Relaxed point defects in InGa3Sb3As (Pmn21)

Each is one defect in a periodic cell, named by the atoms that it adds and removes. Nearby atoms may have rearranged, and its site needn't be the most stable one. Unless it was free, the lattice is the bulk crystal's, which may come from another functional.

Ga in place of one In atom (As6Ga19In5Sb18, charge -2), relaxed in r2SCAN+rVV10:
48
Lattice="0 7.4518 -7.0826 8.5683 0 -7.0826 -8.5683 -7.4518 -7.0826" pbc="T T T"
Sb -0.002 -1.13 -18.072
Ga 0.016 1.457 -17.503
Sb -2.246 -2.612 -15.062
Ga -0.034 -1.125 -15.113
As 0.005 -6.124 -15.037
Sb 2.232 -2.577 -15.043
As 0 1.39 -15.029
Sb 6.371 4.921 -15.044
Sb -4.277 1.147 -14.916
Sb 4.255 1.184 -14.924
Ga -2.046 -5.03 -14.158
Ga -2.07 2.51 -14.219
Ga 2.021 2.518 -14.196
Ga -4.254 -1.328 -13.993
Sb 0.001 -1.12 -11.766
Sb 2.075 -4.891 -11.552
Sb -2.062 2.532 -11.555
Sb 6.529 2.481 -11.587
As 4.256 6.003 -11.562
Sb -2.086 -4.908 -11.517
As -4.253 -1.397 -11.534
As 4.291 -1.395 -11.538
Sb 2.077 2.537 -11.539
Ga 2.151 -2.371 -10.755
In -4.281 -6.407 -10.659
Ga -2.117 -2.371 -10.727
In -4.287 1.097 -10.661
In 4.309 1.093 -10.656
Ga -6.254 -2.502 -10.615
Ga 0.015 1.232 -10.557
Ga 6.284 4.928 -10.634
Ga 2.227 4.995 -10.613
Sb 2.188 -2.51 -8.072
As 0.013 1.37 -8.057
Sb -2.236 -2.477 -8.045
Sb 2.22 4.948 -7.954
Sb 4.312 1.129 -7.829
Ga -2.058 2.436 -7.166
Ga 2.062 2.447 -7.156
Ga -6.53 -5.027 -7.113
In -0.008 -1.08 -7.088
Ga 4.234 -1.361 -6.956
Ga -4.305 -1.3 -6.928
In -0.001 6.334 -6.833
Sb 2.071 2.487 -4.485
Sb -0.006 -1.165 -4.257
Ga -2.238 -2.459 -3.536
Ga 0.015 1.315 -3.346

In in place of one As atom (As5Ga18In7Sb18, charge -2), relaxed in r2SCAN+rVV10:
48
Lattice="0 7.4518 -7.0826 8.5683 0 -7.0826 -8.5683 -7.4518 -7.0826" pbc="T T T"
Sb 0.013 -1.2 -18.523
Ga 0.03 1.29 -17.609
As -0.036 -6.047 -15.075
Sb -2.223 -2.549 -15.082
Sb 2.201 -2.547 -15.075
In 0.011 1.414 -15.084
Sb 6.336 4.945 -15.065
Sb -4.304 1.153 -14.893
Sb 4.289 1.225 -14.855
Ga -2.108 -4.977 -14.213
Ga -2.104 2.485 -14.152
Ga 2.076 2.543 -14.154
In -0.021 -1.106 -14.15
Ga -4.253 -1.307 -13.981
Sb -2.038 -4.952 -11.587
Sb 2.065 -4.946 -11.617
As -4.26 -1.413 -11.503
As 4.268 -1.415 -11.528
Sb -2.12 2.498 -11.491
Sb 2.077 2.528 -11.5
Sb 6.504 2.488 -11.547
As 4.304 6.039 -11.51
Sb 0.004 -1.235 -11.316
In -4.229 -6.377 -10.618
Ga -6.327 -2.47 -10.646
Ga -2.215 -2.502 -10.59
Ga 2.244 -2.504 -10.611
In -4.33 1.077 -10.58
In 4.274 1.061 -10.629
Ga 2.255 4.985 -10.615
Ga 6.374 4.974 -10.649
Ga -0.003 1.294 -10.493
As 0.031 1.406 -8.007
Sb 2.254 4.945 -7.97
Sb -2.284 -2.478 -7.931
Sb 2.28 -2.459 -7.949
Sb 4.28 1.171 -7.821
Ga -6.507 -5.012 -7.172
In -0.008 -1.075 -7.117
Ga -2.023 2.451 -7.13
Ga 2.052 2.469 -7.1
In 0.003 6.365 -7.146
Ga -4.341 -1.257 -6.922
Ga 4.302 -1.261 -6.884
Sb 2.081 2.483 -4.438
Sb 0.003 -1.187 -4.276
Ga -2.239 -2.476 -3.552
Ga 0 1.3 -3.371

One interstitial Ga atom (As12Ga37In12Sb36, charge +1), loosely relaxed in r2SCAN+rVV10:
97
Lattice="8.5683 7.4518 -7.0826 -8.5683 7.4518 -7.0826 0 14.9035 7.0826" pbc="T T T"
Sb -0.002 13.738 -11.351
Ga -2.226 12.432 -10.648
Ga 2.225 12.433 -10.647
Ga -0.005 16.227 -10.455
As -0.009 8.864 -7.984
Sb -2.232 12.387 -8.003
Sb 2.216 12.391 -8.002
As -0.011 16.298 -7.989
Sb -2.225 19.841 -7.995
Sb 2.21 19.837 -7.995
As -0.011 23.751 -7.991
Sb -4.301 8.631 -7.82
Sb 4.279 8.634 -7.819
Sb -4.296 16.072 -7.804
Sb 4.275 16.072 -7.804
Ga -6.531 9.924 -7.099
Ga -2.068 9.919 -7.099
Ga 2.046 9.923 -7.099
Ga 6.512 9.926 -7.099
In -0.009 13.817 -7.129
Ga -2.058 17.369 -7.108
Ga 2.034 17.367 -7.106
In -0.007 21.277 -7.101
In -0.005 28.744 -7.075
Ga -4.294 13.585 -6.918
Ga 4.28 13.585 -6.918
Sb -2.088 9.93 -4.454
Sb 2.077 9.934 -4.452
Sb -6.504 9.965 -4.45
As -4.291 13.502 -4.454
As 4.283 13.502 -4.454
Sb -6.51 17.418 -4.452
Sb 6.497 17.417 -4.454
As -4.367 20.99 -4.484
As 4.361 20.988 -4.484
Sb -2.071 24.86 -4.452
As -4.296 6.042 -4.441
As 4.291 6.044 -4.441
Sb 6.494 9.965 -4.45
Sb -2.082 17.412 -4.445
Sb 2.071 17.412 -4.443
Sb 2.061 24.861 -4.45
Sb -0.002 6.296 -4.257
Sb -0.004 13.611 -4.332
Sb -0.002 21.203 -4.276
Ga -2.234 4.999 -3.561
Ga 2.233 5.001 -3.56
Ga -6.338 12.44 -3.564
Ga -2.265 12.398 -3.574
Ga 2.259 12.401 -3.574
Ga 6.335 12.44 -3.563
Ga -6.365 19.892 -3.562
Ga 6.365 19.892 -3.562
Ga -2.333 19.951 -3.601
Ga 2.33 19.952 -3.599
In -4.305 8.512 -3.528
In 4.293 8.515 -3.528
In -4.308 15.967 -3.535
In 4.296 15.966 -3.534
In -4.299 23.447 -3.542
In 4.288 23.445 -3.542
Ga -0.006 8.78 -3.365
Ga -0.005 16.059 -3.434
Ga -0.005 23.688 -3.358
Ga -0.002 18.67 -2.408
As -0.009 1.403 -0.902
Sb -2.22 4.946 -0.913
Sb 2.204 4.944 -0.912
As -0.01 8.852 -0.904
Sb -2.222 12.384 -0.934
Sb 2.206 12.381 -0.933
As -0.009 16.301 -0.919
Sb -6.372 19.834 -0.912
Sb 6.359 19.841 -0.913
Sb -2.255 19.861 -0.911
Sb 2.241 19.862 -0.909
Sb -4.315 16.065 -0.736
Sb 4.296 16.065 -0.736
In -0.007 6.384 0.005
Ga -2.058 9.916 -0.017
Ga 2.037 9.913 -0.016
In -0.007 13.796 0.006
Ga -6.539 17.362 -0.012
Ga -2.1 17.356 -0.004
Ga 2.082 17.357 -0.005
Ga 6.517 17.369 -0.013
In -0.008 21.31 0.023
Ga -4.281 13.58 0.141
Ga 4.266 13.581 0.139
Ga -4.346 21.068 0.186
Ga 4.333 21.072 0.187
Sb -2.066 17.428 2.636
Sb 2.058 17.431 2.636
Sb -0.003 6.284 2.813
Sb -0.002 13.754 2.813
Ga -0.006 8.766 3.712
Ga -0.003 16.236 3.72

Sb in place of one In atom (As12Ga36In11Sb37, charge +2), relaxed in r2SCAN+rVV10:
96
Lattice="8.5683 7.4518 -7.0826 -8.5683 7.4518 -7.0826 0 14.9035 7.0826" pbc="T T T"
Sb 0.008 13.729 -11.335
Ga -2.223 12.427 -10.637
Ga 2.239 12.428 -10.638
Ga 0.002 16.207 -10.428
As -0.004 8.857 -7.979
Sb -2.224 12.376 -7.985
Sb 2.222 12.377 -7.986
As -0.004 16.292 -7.973
Sb -2.205 19.849 -7.989
Sb 2.201 19.847 -7.991
As -0.003 23.745 -7.99
Sb -4.292 8.632 -7.812
Sb 4.279 8.632 -7.811
Sb -4.265 16.077 -7.813
Sb 4.257 16.076 -7.812
Ga -6.549 9.868 -7.059
Ga -2.052 9.907 -7.083
Ga 2.041 9.909 -7.083
Ga 6.539 9.866 -7.059
In 0 13.825 -7.065
Ga -2.037 17.374 -7.087
Ga 2.028 17.372 -7.086
In -0.001 28.71 -7.063
In -0.002 21.293 -7.044
Ga -4.244 13.626 -6.865
Ga 4.244 13.625 -6.866
As -4.283 6.048 -4.434
As 4.294 6.047 -4.434
Sb -6.501 9.944 -4.429
Sb 6.505 9.943 -4.429
Sb -2.067 9.959 -4.432
Sb 2.07 9.962 -4.432
As -4.246 13.515 -4.416
As 4.264 13.515 -4.418
Sb -6.473 17.42 -4.42
Sb -2.062 17.417 -4.441
Sb 2.066 17.42 -4.44
Sb 6.481 17.415 -4.419
As -4.275 20.951 -4.444
As 4.288 20.952 -4.444
Sb -2.063 24.861 -4.448
Sb 2.066 24.862 -4.448
Sb 0.006 6.28 -4.287
Sb 0.008 13.743 -4.261
Sb 0.007 21.187 -4.243
Ga -2.211 4.989 -3.605
Ga 2.226 4.991 -3.604
Ga -6.259 12.403 -3.555
Ga 6.281 12.403 -3.555
Ga -2.228 19.891 -3.552
Ga 2.245 19.893 -3.55
In -4.274 8.512 -3.534
In 4.276 8.513 -3.536
Ga -2.198 12.431 -3.542
Ga 2.22 12.433 -3.546
In -4.26 15.983 -3.498
In 4.263 15.983 -3.499
Ga -6.324 19.909 -3.547
Ga 6.34 19.906 -3.549
In -4.272 23.422 -3.541
In 4.273 23.422 -3.539
Ga 0.002 8.742 -3.39
Ga 0.002 16.227 -3.355
Ga 0.002 23.677 -3.359
As -0.004 1.373 -0.904
Sb -2.27 4.915 -0.908
Sb 2.269 4.917 -0.907
As -0.002 8.867 -0.889
Sb -2.195 12.37 -0.899
Sb 2.193 12.37 -0.903
As -0.004 16.31 -0.891
Sb -6.353 19.834 -0.902
Sb 2.224 19.85 -0.902
Sb 6.351 19.835 -0.903
Sb -2.229 19.85 -0.903
Sb -4.277 16.063 -0.7
Sb 4.27 16.063 -0.702
Sb -0.001 6.359 0.012
Ga -2.112 9.906 0.034
Ga 2.106 9.906 0.033
In -0.001 13.842 0.022
Ga -6.518 17.359 -0.014
Ga -2.054 17.377 -0.004
Ga 2.046 17.376 -0.006
Ga 6.51 17.36 -0.013
In -0.002 21.281 -0.027
Ga -4.278 13.57 0.174
Ga 4.274 13.571 0.174
Ga -4.298 21.04 0.181
Ga 4.295 21.039 0.181
Sb -2.07 17.402 2.65
Sb 2.074 17.405 2.649
Sb 0.007 13.735 2.825
Sb 0.01 6.263 2.876
Ga 0.005 8.821 3.712
Ga 0.003 16.219 3.717

Sb in place of one Ga atom (As12Ga35In12Sb37, charge +2), relaxed in r2SCAN+rVV10:
96
Lattice="8.5683 7.4518 -7.0826 -8.5683 7.4518 -7.0826 0 14.9035 7.0826" pbc="T T T"
Sb 0.008 13.543 -11.418
Ga -2.304 12.392 -10.61
Ga 2.323 12.395 -10.608
Sb 0.001 16.202 -10.461
As -0.003 8.841 -7.984
Sb -2.23 12.378 -7.979
Sb 2.231 12.375 -7.978
Sb -2.211 19.859 -7.976
Sb 2.212 19.858 -7.977
As -0.002 23.753 -7.988
Sb -4.276 8.604 -7.819
Sb 4.269 8.603 -7.817
Sb -4.304 16.056 -7.794
Sb 4.301 16.057 -7.795
As 0 16.304 -7.817
Ga -6.513 9.909 -7.183
Ga 6.507 9.908 -7.183
In 0 28.717 -7.175
Ga -2.05 9.899 -7.097
Ga 2.042 9.897 -7.097
Ga -2.123 17.401 -7.073
Ga 2.121 17.4 -7.073
In 0.001 21.298 -7.059
In 0.001 13.751 -7.045
Ga -4.292 13.574 -6.901
Ga 4.294 13.574 -6.901
As -4.258 6.038 -4.461
As 4.272 6.038 -4.461
Sb -6.353 10.037 -4.507
Sb -2.063 9.966 -4.452
Sb 2.065 9.969 -4.452
Sb 6.353 10.038 -4.506
Sb -2.062 24.847 -4.453
Sb 2.066 24.852 -4.453
As -4.274 13.499 -4.44
As 4.285 13.501 -4.44
Sb -6.492 17.418 -4.449
Sb -2.07 17.413 -4.431
Sb 2.075 17.415 -4.43
Sb 6.497 17.415 -4.448
As -4.277 20.951 -4.447
As 4.288 20.953 -4.446
Sb 0.008 6.291 -4.275
Sb 0.006 21.187 -4.259
Sb 0.007 13.728 -4.244
Ga -2.206 4.982 -3.568
Ga 2.225 4.982 -3.569
Ga -6.323 19.892 -3.565
Ga -2.227 19.9 -3.557
Ga 2.243 19.902 -3.557
Ga 6.338 19.889 -3.566
In -4.217 8.472 -3.501
In 4.216 8.472 -3.5
Ga -2.228 12.432 -3.543
Ga 2.246 12.434 -3.543
Ga -6.34 12.517 -3.523
Ga 6.353 12.517 -3.522
In -4.29 15.974 -3.527
In 4.293 15.975 -3.527
In -4.29 23.421 -3.546
In 4.294 23.423 -3.545
Ga 0.002 8.767 -3.365
Ga 0.003 16.221 -3.357
Ga 0.004 23.666 -3.359
As -0.002 1.389 -0.924
Sb -2.209 4.948 -0.918
Sb 2.212 4.948 -0.92
As -0.001 8.85 -0.906
Sb -2.213 12.387 -0.901
Sb 2.215 12.386 -0.902
As -0.002 16.299 -0.899
Sb -6.34 19.82 -0.917
Sb -2.212 19.838 -0.911
Sb 2.213 19.837 -0.912
Sb 6.34 19.821 -0.918
Sb -4.283 16.066 -0.723
Sb 4.277 16.066 -0.724
In 0.002 6.387 -0.003
Ga -2.039 9.921 -0.009
Ga 2.035 9.92 -0.01
In 0.002 13.83 0.009
Ga -6.518 17.352 -0.02
Ga -2.053 17.366 -0.017
Ga 2.047 17.365 -0.018
Ga 6.512 17.352 -0.02
In 0.001 21.274 0.002
Ga -4.272 13.586 0.177
Ga 4.273 13.587 0.177
Ga -4.283 21.025 0.158
Ga 4.284 21.024 0.159
Sb -2.066 17.413 2.631
Sb 2.072 17.415 2.631
Sb 0.005 6.316 2.804
Sb 0.006 13.723 2.817
Ga 0.004 8.797 3.719
Ga 0.004 16.212 3.687

Ga in place of one Sb atom (As12Ga37In12Sb35, charge -2), relaxed in r2SCAN+rVV10:
96
Lattice="8.5683 7.4518 -7.0826 -8.5683 7.4518 -7.0826 0 14.9035 7.0826" pbc="T T T"
Sb 0.01 13.753 -11.349
Ga -2.22 12.45 -10.638
Ga 2.243 12.452 -10.636
Ga 0.005 16.253 -10.472
As 0 8.856 -7.981
Sb -2.214 12.405 -7.989
Sb 2.225 12.403 -7.987
As 0.001 16.317 -7.992
Sb -2.217 19.839 -8.032
Sb 2.219 19.84 -8.034
As -0.001 23.755 -7.998
Sb -4.289 8.619 -7.805
Sb 4.29 8.619 -7.804
Sb -4.289 16.068 -7.803
Sb 4.289 16.069 -7.802
Ga -6.516 9.939 -7.084
Ga -2.056 9.927 -7.094
Ga 2.057 9.925 -7.095
Ga 6.518 9.942 -7.083
In 0.006 13.847 -7.079
Ga -2.057 17.389 -7.097
Ga 2.056 17.391 -7.099
In 0.001 21.269 -7.105
In 0.002 28.741 -7.078
Ga -4.304 13.576 -6.903
Ga 4.315 13.576 -6.901
As -4.268 6.048 -4.443
As 4.289 6.049 -4.445
Sb -6.49 10.016 -4.436
Sb -2.071 9.968 -4.444
Sb 2.077 9.97 -4.445
Sb 6.496 10.009 -4.436
As -4.304 13.487 -4.438
As 4.316 13.485 -4.435
Sb -6.54 17.401 -4.439
Sb -2.07 17.41 -4.442
Sb 2.078 17.414 -4.443
Sb 6.547 17.398 -4.441
As -4.277 20.96 -4.442
As 4.289 20.962 -4.444
Sb -2.063 24.873 -4.44
Sb 2.071 24.877 -4.439
Sb 0.011 6.287 -4.258
Sb 0.006 13.736 -4.265
Sb 0.006 21.191 -4.283
Ga -2.245 12.457 -3.564
Ga 2.258 12.457 -3.564
Ga -6.505 12.578 -3.642
Ga 6.517 12.567 -3.638
In -4.307 15.969 -3.563
In 4.313 15.969 -3.563
Ga -6.322 19.866 -3.567
Ga -2.222 19.892 -3.564
Ga 2.237 19.896 -3.566
Ga 6.334 19.864 -3.568
Ga -2.223 4.985 -3.526
Ga 2.25 4.987 -3.529
In -4.306 8.529 -3.535
In 4.31 8.528 -3.535
In -4.28 23.427 -3.53
In 4.286 23.429 -3.53
Ga 0.004 8.785 -3.36
Ga 0.005 16.226 -3.367
Ga 0.005 23.67 -3.364
As 0.001 1.407 -0.897
Sb -2.15 4.971 -0.891
Sb 2.164 4.968 -0.894
As 0.001 8.825 -0.912
Sb -2.221 12.395 -0.908
Sb 2.223 12.393 -0.908
As 0 16.304 -0.899
Sb -6.355 19.834 -0.91
Sb -2.213 19.842 -0.911
Sb 2.215 19.841 -0.913
Sb 6.359 19.835 -0.91
Sb -4.297 16.062 -0.738
Sb 4.295 16.061 -0.738
Ga -2.032 9.915 -0.009
Ga 2.032 9.914 -0.008
In 0.002 13.825 0.005
Ga -6.534 17.355 -0.008
Ga -2.064 17.361 -0.017
Ga 2.064 17.36 -0.018
Ga 6.532 17.356 -0.008
In 0.002 21.286 0.016
Ga -4.308 13.571 0.168
Ga 4.31 13.571 0.17
Ga -4.287 21.033 0.174
Ga 4.292 21.032 0.172
In 0.009 6.424 0.271
Sb -2.063 17.415 2.634
Sb 2.072 17.419 2.634
Sb 0.005 13.729 2.823
Ga 0.001 6.299 2.864
Ga 0.005 8.571 3.683
Ga 0.006 16.216 3.719

Ga in place of one As atom (As11Ga37In12Sb36, charge -2), relaxed in r2SCAN+rVV10:
96
Lattice="8.5683 7.4518 -7.0826 -8.5683 7.4518 -7.0826 0 14.9035 7.0826" pbc="T T T"
Sb 0.003 13.767 -11.373
Ga -2.208 12.456 -10.615
Ga 2.218 12.459 -10.616
Ga 0.005 16.245 -10.39
As -0.005 8.879 -7.98
Sb -2.188 12.38 -7.967
Sb 2.177 12.378 -7.967
Ga -0.002 16.334 -8.006
Sb -2.252 19.83 -7.972
Sb 2.244 19.839 -7.972
As -0.006 23.732 -7.976
Sb -4.3 8.597 -7.816
Sb 4.29 8.596 -7.816
Sb -4.299 16.092 -7.787
Sb 4.286 16.096 -7.786
Ga -6.509 9.928 -7.106
Ga -2.082 9.917 -7.099
Ga 2.073 9.915 -7.1
Ga 6.499 9.932 -7.104
In -0.005 13.946 -7.107
Ga -1.996 17.319 -7.122
Ga 1.984 17.331 -7.123
In -0.006 21.24 -7.1
In -0.002 28.723 -7.085
Ga -4.268 13.593 -6.923
Ga 4.256 13.597 -6.923
Sb -6.513 9.969 -4.48
Sb 6.521 9.965 -4.479
Sb -2.087 17.431 -4.452
Sb 2.084 17.435 -4.452
As -4.297 6.07 -4.43
As 4.303 6.068 -4.428
Sb -2.078 9.968 -4.445
Sb 2.084 9.969 -4.445
As -4.275 13.511 -4.446
As 4.28 13.51 -4.446
Sb -6.5 17.41 -4.444
Sb 6.498 17.408 -4.445
As -4.277 20.959 -4.446
As 4.282 20.96 -4.446
Sb -2.065 24.88 -4.442
Sb 2.065 24.883 -4.44
Sb 0.005 6.299 -4.261
Sb 0.004 13.721 -4.279
Sb 0.002 21.185 -4.274
Ga -2.238 5.007 -3.556
Ga 2.248 5.006 -3.555
Ga -6.327 19.892 -3.568
Ga 6.335 19.891 -3.569
In -4.307 8.553 -3.51
In 4.312 8.551 -3.511
Ga -6.315 12.433 -3.543
Ga 6.324 12.428 -3.542
Ga -2.218 12.455 -3.547
Ga 2.227 12.455 -3.547
In -4.271 15.981 -3.52
In 4.267 15.981 -3.522
Ga -2.231 19.881 -3.543
Ga 2.239 19.885 -3.541
In -4.277 23.427 -3.54
In 4.279 23.43 -3.541
Ga 0.003 8.791 -3.369
Ga 0 16.227 -3.401
Ga 0 23.672 -3.364
As -0.005 1.404 -0.898
Sb 2.216 4.949 -0.912
Sb -2.226 4.954 -0.912
As -0.006 8.853 -0.904
Sb -2.226 12.39 -0.892
Sb 2.218 12.386 -0.892
As -0.004 16.312 -0.92
Sb -6.358 19.828 -0.921
Sb 6.353 19.831 -0.922
Sb -2.213 19.869 -0.892
Sb 2.208 19.868 -0.891
Sb -4.276 16.098 -0.714
Sb 4.266 16.094 -0.714
In -0.005 6.38 0.015
Ga -2.056 9.899 -0.017
Ga 2.043 9.896 -0.016
In -0.003 13.838 -0.012
Ga -6.53 17.361 -0.008
Ga -2.043 17.389 -0.015
Ga 2.035 17.386 -0.015
Ga 6.517 17.364 -0.009
In -0.002 21.318 0.014
Ga -4.292 13.615 0.17
Ga 4.287 13.609 0.168
Ga -4.303 21.029 0.187
Ga 4.298 21.028 0.188
Sb -2.068 17.427 2.639
Sb 2.071 17.426 2.639
Sb 0.003 6.277 2.83
Sb 0.003 13.746 2.806
Ga -0.001 8.769 3.722
Ga 0.002 16.232 3.725

In in place of one Sb atom (As12Ga36In13Sb35, charge -2), relaxed in r2SCAN+rVV10:
96
Lattice="8.5683 7.4518 -7.0826 -8.5683 7.4518 -7.0826 0 14.9035 7.0826" pbc="T T T"
Sb 0.012 13.758 -11.343
Ga -2.218 12.454 -10.635
Ga 2.244 12.455 -10.634
Ga 0.007 16.254 -10.458
As 0.001 8.85 -7.978
Sb -2.209 12.406 -7.989
Sb 2.224 12.404 -7.988
As 0.001 16.319 -7.979
Sb -2.232 19.825 -8.007
Sb 2.234 19.826 -8.008
As -0.002 23.781 -7.956
Sb -4.288 8.618 -7.802
Sb 4.29 8.618 -7.8
Sb -4.295 16.065 -7.798
Sb 4.295 16.064 -7.797
Ga -6.514 9.934 -7.081
Ga -2.055 9.927 -7.098
Ga 2.057 9.926 -7.098
Ga 6.517 9.936 -7.079
In 0.008 13.848 -7.076
Ga -2.061 17.378 -7.079
Ga 2.061 17.379 -7.081
In 0.001 21.27 -7.126
In 0.002 28.741 -7.071
Ga -4.298 13.572 -6.902
Ga 4.313 13.571 -6.899
As -4.262 6.027 -4.451
As 4.282 6.024 -4.454
Sb -2.08 9.968 -4.451
Sb 2.086 9.969 -4.451
Sb -6.471 9.977 -4.432
Sb 6.475 9.963 -4.431
As -4.259 13.483 -4.437
As 4.267 13.479 -4.434
Sb -6.53 17.429 -4.437
Sb -2.077 17.407 -4.428
Sb 2.082 17.409 -4.43
Sb 6.534 17.426 -4.439
As -4.265 20.974 -4.432
As 4.277 20.976 -4.433
Sb -2.063 24.879 -4.422
Sb 2.069 24.882 -4.421
Sb 0.009 6.279 -4.252
Sb 0.003 13.744 -4.264
Sb 0.007 21.185 -4.297
Ga -6.388 12.509 -3.608
Ga -2.219 12.454 -3.56
Ga 2.225 12.454 -3.56
Ga 6.395 12.493 -3.607
In -4.318 15.964 -3.556
In 4.321 15.962 -3.556
Ga -6.306 19.885 -3.562
Ga -2.217 19.894 -3.561
Ga 2.233 19.896 -3.562
Ga 6.319 19.882 -3.565
Ga -2.226 4.961 -3.539
Ga 2.249 4.963 -3.544
In -4.291 8.496 -3.531
In 4.292 8.491 -3.53
In -4.279 23.436 -3.521
In 4.283 23.438 -3.52
Ga 0.004 8.793 -3.393
Ga 0.003 16.229 -3.359
Ga 0.004 23.661 -3.362
As 0.001 8.856 -0.95
As 0.001 1.406 -0.894
Sb -2.166 4.957 -0.907
Sb 2.184 4.954 -0.913
Sb -2.22 12.396 -0.904
Sb 2.222 12.396 -0.904
As -0.001 16.296 -0.895
Sb -6.355 19.837 -0.906
Sb -2.208 19.839 -0.909
Sb 2.211 19.837 -0.91
Sb 6.36 19.837 -0.908
Sb -4.303 16.06 -0.734
Sb 4.301 16.059 -0.734
Ga -2.03 9.917 -0.008
Ga 2.029 9.917 -0.008
In 0.001 13.82 0.016
Ga -6.525 17.366 0.016
Ga -2.065 17.355 -0.021
Ga 2.064 17.352 -0.021
Ga 6.522 17.367 0.016
In 0.002 21.282 0.026
In 0.012 6.436 0.141
Ga -4.303 13.574 0.183
Ga 4.306 13.573 0.184
Ga -4.284 21.03 0.17
Ga 4.29 21.029 0.167
Sb -2.059 17.398 2.627
Sb 2.067 17.401 2.627
Sb 0.006 13.721 2.831
In -0.002 6.284 2.863
Ga 0.003 8.688 3.739
Ga 0.005 16.206 3.722
